Relaxed structures: Pbca HfO2(001) on P41212 SiO2(001)

1 cell of HfO2(001) on 2 of SiO2(001), with [100] along [100]; the film is strained by −0.6% and −1.7% in the plane and +0.9% along its normal. The learned potential PET-MAD placed the film on the substrate, for up to three pairs of terminations. DFT then relaxed up to 6 Å on each side of the interface, with the rest of the substrate held and the rest of the film rigid, and the same atoms of each slab alone.

The strained slab of Pbca HfO2(001) alone (28 Hf and 56 O atoms), relaxed in r2SCAN+rVV10:
84
Lattice="4.9536 0 0 0 9.9073 0 0 0 32" pbc="T T F"
O 0.05 0.413 7.015
O 2.259 5.367 7.015
O 4.482 3.249 7.331
O 2.782 8.201 7.33
Hf 1.135 4.16 8.046
Hf 1.176 9.114 8.046
Hf 3.905 1.603 8.226
Hf 3.36 6.556 8.225
O 1.951 2.435 8.619
O 0.36 7.389 8.619
O 2.485 0.205 9.395
O 4.78 5.158 9.396
O 4.949 0.175 9.529
O 2.316 5.128 9.529
O 4.391 2.546 10.024
O 2.873 7.5 10.023
Hf 1.233 1.526 10.531
Hf 1.078 6.48 10.53
Hf 3.595 4.218 10.912
Hf 3.669 9.171 10.912
O 1.768 3.274 11.394
O 0.542 8.227 11.394
O 2.44 0.623 11.969
O 4.825 5.577 11.969
O 4.923 0.671 12.133
O 2.342 5.624 12.133
O 4.196 3.291 12.724
O 3.067 8.242 12.722
Hf 1.126 4.217 13.184
Hf 1.185 9.168 13.184
Hf 3.601 1.541 13.556
Hf 3.664 6.495 13.556
O 1.719 2.465 14.016
O 0.592 7.418 14.016
O 4.856 0.165 14.622
O 2.408 5.119 14.622
O 2.379 0.165 14.748
O 4.885 5.12 14.75
O 4.196 2.464 15.355
O 3.068 7.42 15.354
Hf 1.125 1.538 15.815
Hf 1.188 6.494 15.816
Hf 3.602 4.214 16.185
Hf 3.662 9.168 16.186
O 1.719 3.29 16.646
O 0.591 8.244 16.646
O 2.406 0.636 17.252
O 4.859 5.59 17.251
O 4.883 0.635 17.378
O 2.383 5.589 17.378
O 4.196 3.291 17.984
O 3.067 8.242 17.982
Hf 1.126 4.217 18.444
Hf 1.185 9.168 18.444
Hf 3.601 1.541 18.816
Hf 3.664 6.495 18.816
O 1.719 2.465 19.276
O 0.592 7.418 19.276
O 4.822 0.134 19.868
O 2.444 5.088 19.868
O 2.351 0.181 20.034
O 4.914 5.136 20.035
O 4.253 2.485 20.602
O 3.012 7.441 20.601
Hf 1.117 1.535 21.086
Hf 1.197 6.488 21.086
Hf 3.712 4.226 21.478
Hf 3.555 9.18 21.477
O 1.921 3.205 21.984
O 0.391 8.158 21.983
O 4.798 0.622 22.469
O 2.47 5.577 22.469
O 2.307 0.597 22.619
O 0.009 5.548 22.62
O 4.439 3.313 23.386
O 2.826 8.266 23.382
Hf 1.428 4.154 23.769
Hf 0.885 9.107 23.769
Hf 3.612 1.592 23.959
Hf 3.655 6.546 23.957
O 2.027 2.528 24.698
O 0.284 7.483 24.701
O 4.765 0.403 24.989
O 2.499 5.361 24.988

The interface (28 Hf, 100 O and 22 Si atoms), relaxed in r2SCAN+rVV10:
150
Lattice="4.9536 0 0 0 9.9073 0 0 0 50.4" pbc="T T F"
O 3.043 1.301 6.595
O 3.043 6.255 6.595
Si 1.907 0.943 7.521
Si 1.907 5.896 7.521
O 1.261 4.457 7.82
O 1.261 9.41 7.82
O 1.221 1.936 8.592
O 1.221 6.889 8.592
Si 1.504 3.454 9.067
Si 1.504 8.407 9.067
O 3.039 3.633 9.54
O 3.039 8.587 9.54
O 0.56 3.786 10.328
O 0.56 8.74 10.328
Si 3.986 3.989 10.795
Si 3.986 8.943 10.795
O 3.769 0.571 11.238
O 3.769 5.525 11.238
O 3.651 3.046 12.059
O 3.651 7.999 12.059
Si 3.441 1.513 12.509
Si 3.441 6.466 12.509
O 1.908 1.303 12.959
O 1.908 6.256 12.959
O 4.385 1.174 13.773
O 4.385 6.128 13.773
Si 0.964 0.964 14.223
Si 0.964 5.918 14.223
O 1.174 4.385 14.673
O 1.174 9.338 14.673
O 1.302 1.908 15.487
O 1.302 6.862 15.487
Si 1.513 3.441 15.937
Si 1.513 8.395 15.937
O 3.046 3.651 16.387
O 3.046 8.605 16.387
O 0.569 3.779 17.201
O 0.569 8.733 17.201
Si 3.989 3.989 17.651
Si 3.989 8.943 17.651
O 3.779 0.569 18.101
O 3.779 5.523 18.101
O 3.651 3.046 18.915
O 3.651 7.999 18.915
Si 3.441 1.513 19.365
Si 3.441 6.466 19.365
O 1.907 6.117 19.725
O 1.917 1.377 19.893
O 4.382 1.102 20.605
O 4.409 6.252 20.648
Si 0.992 5.942 21.041
Si 0.944 1 21.13
O 0.994 4.437 21.614
O 1.266 9.405 21.611
O 1.653 6.896 22.156
O 1.059 1.971 22.418
Si 1.745 8.385 22.757
Si 1.31 3.494 22.875
O 2.873 3.639 23.236
O 3.21 8.834 23.297
O 0.761 8.366 24.033
O 0.373 3.886 24.187
Si 3.799 3.326 24.514
Si 4.163 8.234 24.475
O 3.999 1.795 24.902
O 3.527 6.816 24.875
O 3.112 4.16 25.773
O 4.311 9.124 25.86
O 1.795 1.661 26.4
O 0.702 6.617 26.436
Hf 3.663 0.988 26.697
Hf 3.782 5.946 26.671
Hf 1.382 3.425 27.146
Hf 1.122 8.38 27.192
O 4.445 2.603 27.588
O 3.011 7.533 27.611
O 0.06 4.88 28.244
O 2.532 4.898 28.169
O 4.918 9.863 28.203
O 2.435 9.824 28.255
O 1.901 2.612 28.914
O 0.604 7.573 28.945
Hf 3.765 3.582 29.353
Hf 3.688 8.531 29.37
Hf 1.194 0.857 29.711
Hf 1.306 5.799 29.704
O 4.308 1.807 30.194
O 3.143 6.752 30.198
O 0.049 4.462 30.789
O 2.45 9.416 30.794
O 2.521 4.44 30.921
O 4.93 9.399 30.928
O 1.813 1.801 31.53
O 0.684 6.758 31.528
Hf 3.697 0.875 31.989
Hf 3.756 5.831 31.99
Hf 1.218 3.551 32.362
Hf 1.282 8.505 32.362
O 4.29 2.627 32.822
O 3.163 7.581 32.822
O 2.473 4.927 33.428
O 0.025 9.88 33.428
O 4.95 4.927 33.554
O 2.502 9.879 33.555
O 1.813 2.628 34.16
O 0.685 7.58 34.159
Hf 3.695 3.554 34.621
Hf 3.758 8.505 34.621
Hf 1.219 0.878 34.99
Hf 1.279 5.831 34.991
O 4.29 1.802 35.452
O 3.162 6.756 35.452
O 0.024 4.456 36.057
O 2.476 9.41 36.057
O 2.5 4.457 36.184
O 0 9.41 36.184
O 1.813 1.801 36.79
O 0.684 6.758 36.788
Hf 3.697 0.875 37.249
Hf 3.756 5.831 37.25
Hf 1.218 3.551 37.622
Hf 1.282 8.505 37.621
O 4.29 2.627 38.081
O 3.163 7.581 38.082
O 0.061 0.004 38.674
O 2.439 4.958 38.674
O 4.922 4.911 38.84
O 2.531 9.864 38.841
O 1.87 2.607 39.408
O 0.629 7.558 39.407
Hf 3.687 3.557 39.892
Hf 3.768 8.511 39.892
Hf 1.329 0.866 40.284
Hf 1.172 5.819 40.283
O 4.492 1.887 40.789
O 2.962 6.841 40.789
O 2.415 4.47 41.275
O 0.087 9.422 41.274
O 4.878 4.495 41.425
O 2.579 9.451 41.426
O 2.056 1.779 42.191
O 0.443 6.733 42.188
Hf 3.999 0.938 42.574
Hf 3.456 5.893 42.575
Hf 1.229 3.5 42.765
Hf 1.272 8.453 42.763
O 4.597 2.564 43.504
O 2.855 7.516 43.506
O 2.383 4.689 43.794
O 0.116 9.638 43.794
